Relaxed surfaces of W2GeSi3 (Pmma)

Miller indices refer to the conventional cell with roughly a = 4.6 Å, b = 4.6 Å, c = 7.9 Å. A slab's termination, or an adsorbate's site, needn't be the most stable one. Unless it was free, the lattice is the bulk crystal's, which may come from another functional.

A (001) slab (4 Ge, 12 Si and 8 W atoms), relaxed in r2SCAN:
24
Lattice="4.5819 0 0 0 4.5815 0 0 0 29.1662" pbc="T T F"
Ge 1.145 0 7.122
Si 3.436 2.291 7.612
W 3.436 0 8.719
W 1.145 2.291 8.727
Si 1.145 0 9.916
Si 3.436 2.291 10.024
Si 3.436 0 11.258
Si 1.145 2.291 11.275
W 1.145 0 12.554
W 3.436 2.291 12.591
Ge 3.436 0 13.893
Si 1.145 2.291 13.857
Ge 1.145 0 15.273
Si 3.436 2.291 15.31
W 3.436 0 16.612
W 1.145 2.291 16.576
Si 1.145 0 17.909
Si 3.436 2.291 17.891
Si 1.145 2.291 19.142
Si 3.436 0 19.25
W 1.145 0 20.447
W 3.436 2.291 20.439
Si 1.145 2.291 21.554
Ge 3.436 0 22.045

A (100) slab (6 Ge, 18 Si and 12 W atoms), relaxed in r2SCAN:
36
Lattice="4.5815 0 0 0 7.901 0 0 0 26.1948" pbc="T T F"
Ge 0 0.791 7.06
Si 0 3.311 7.407
Si 2.291 4.614 7.4
Si 2.291 7.081 7.353
W 2.291 2.023 7.507
W 0 5.862 7.496
Si 2.291 0.707 9.626
Ge 0 7.247 9.595
W 0 2.014 9.673
Si 2.291 3.292 9.661
Si 0 4.606 9.663
W 2.291 5.905 9.719
Ge 0 0.674 11.942
Si 0 3.308 11.945
W 2.291 1.991 11.961
Si 2.291 4.604 11.957
W 0 5.885 11.963
Si 2.291 7.202 11.95
Si 2.291 0.699 14.244
W 0 2.016 14.232
Si 2.291 3.297 14.237
Si 0 4.593 14.25
W 2.291 5.91 14.234
Ge 0 7.227 14.253
W 2.291 1.996 16.476
Si 0 3.295 16.532
Si 2.291 4.609 16.534
W 0 5.887 16.522
Ge 0 0.654 16.6
Si 2.291 7.193 16.569
W 0 2.039 18.699
W 2.291 5.878 18.688
Si 2.291 0.82 18.842
Si 2.291 3.286 18.795
Si 0 4.59 18.787
Ge 0 7.11 19.135

A (010) slab (6 Ge, 18 Si and 12 W atoms), relaxed in r2SCAN with the first 12 atoms held:
36
Lattice="4.5819 0 0 0 7.901 0 0 0 26.1938" pbc="T T F"
Ge 3.436 0.688 11.952
W 1.145 2.022 11.952
Si 3.436 3.306 11.952
Si 1.145 4.595 11.952
W 3.436 5.879 11.952
Ge 1.145 7.213 11.952
Si 1.145 0.714 14.242
W 3.436 1.995 14.242
Si 1.145 3.29 14.242
Si 3.436 4.611 14.242
W 1.145 5.906 14.242
Si 3.436 7.187 14.242
Ge 3.436 0.834 7.128
Ge 1.145 7.067 7.128
Si 3.436 3.324 7.436
Si 1.145 4.577 7.436
W 1.145 2.048 7.511
W 3.436 5.853 7.511
Si 1.145 0.684 9.593
Si 3.436 7.217 9.593
W 3.436 1.986 9.686
Si 1.145 3.286 9.672
Si 3.436 4.615 9.672
W 1.145 5.915 9.686
W 1.145 2.02 16.503
W 3.436 5.881 16.503
Ge 3.436 0.677 16.561
Si 3.436 3.304 16.555
Si 1.145 4.597 16.555
Ge 1.145 7.224 16.561
W 3.436 2.009 18.71
W 1.145 5.892 18.71
Si 1.145 3.269 18.836
Si 3.436 4.632 18.836
Si 1.145 0.785 18.905
Si 3.436 7.115 18.905

A (111) slab (8 Ge, 24 Si and 16 W atoms), relaxed in r2SCAN:
48
Lattice="6.4795 0 0 3.2401 8.5394 0 0 0 25.7735" pbc="T T F"
Ge 2.487 5.044 7.313
Si 0.827 0.805 7.529
Si 4.029 0.785 7.546
Si 5.605 5.029 7.509
W 4.038 3.246 8.491
W 7.298 3.231 8.463
W 5.645 7.556 8.493
W 8.932 7.588 8.485
Si 5.675 1.462 9.341
Si 4.018 5.769 9.35
Ge 7.322 5.751 9.292
Si 2.42 1.471 9.364
Si 2.422 3.879 10.36
Ge 5.678 3.909 10.379
Si 4.047 8.191 10.382
Si 7.291 8.205 10.371
W 4.048 2.046 11.4
W 0.81 2.071 11.409
W 2.424 6.378 11.409
W 5.674 6.402 11.421
Si 2.429 0.247 12.384
Si 5.669 0.263 12.386
Ge 4.048 4.552 12.385
Si 7.29 4.581 12.396
Ge 2.43 2.693 13.388
Si 5.667 2.665 13.378
Si 4.048 6.999 13.39
Si 7.289 6.982 13.388
W 0.804 0.844 14.353
W 4.054 0.868 14.364
W 2.43 5.2 14.373
W 5.668 5.175 14.365
Ge 7.279 3.336 15.395
Si 4.056 3.367 15.414
Si 5.671 7.594 15.391
Si 8.906 7.58 15.403
Si 2.459 1.477 16.424
Si 4.057 5.774 16.409
Si 7.282 5.784 16.433
Ge 5.635 1.495 16.482
W 2.44 3.999 17.282
W 5.66 4.015 17.311
W 4.072 8.229 17.281
W 7.266 8.197 17.289
Si 5.651 6.44 18.245
Si 8.928 6.461 18.227
Si 0.872 2.217 18.265
Ge 3.99 2.202 18.46
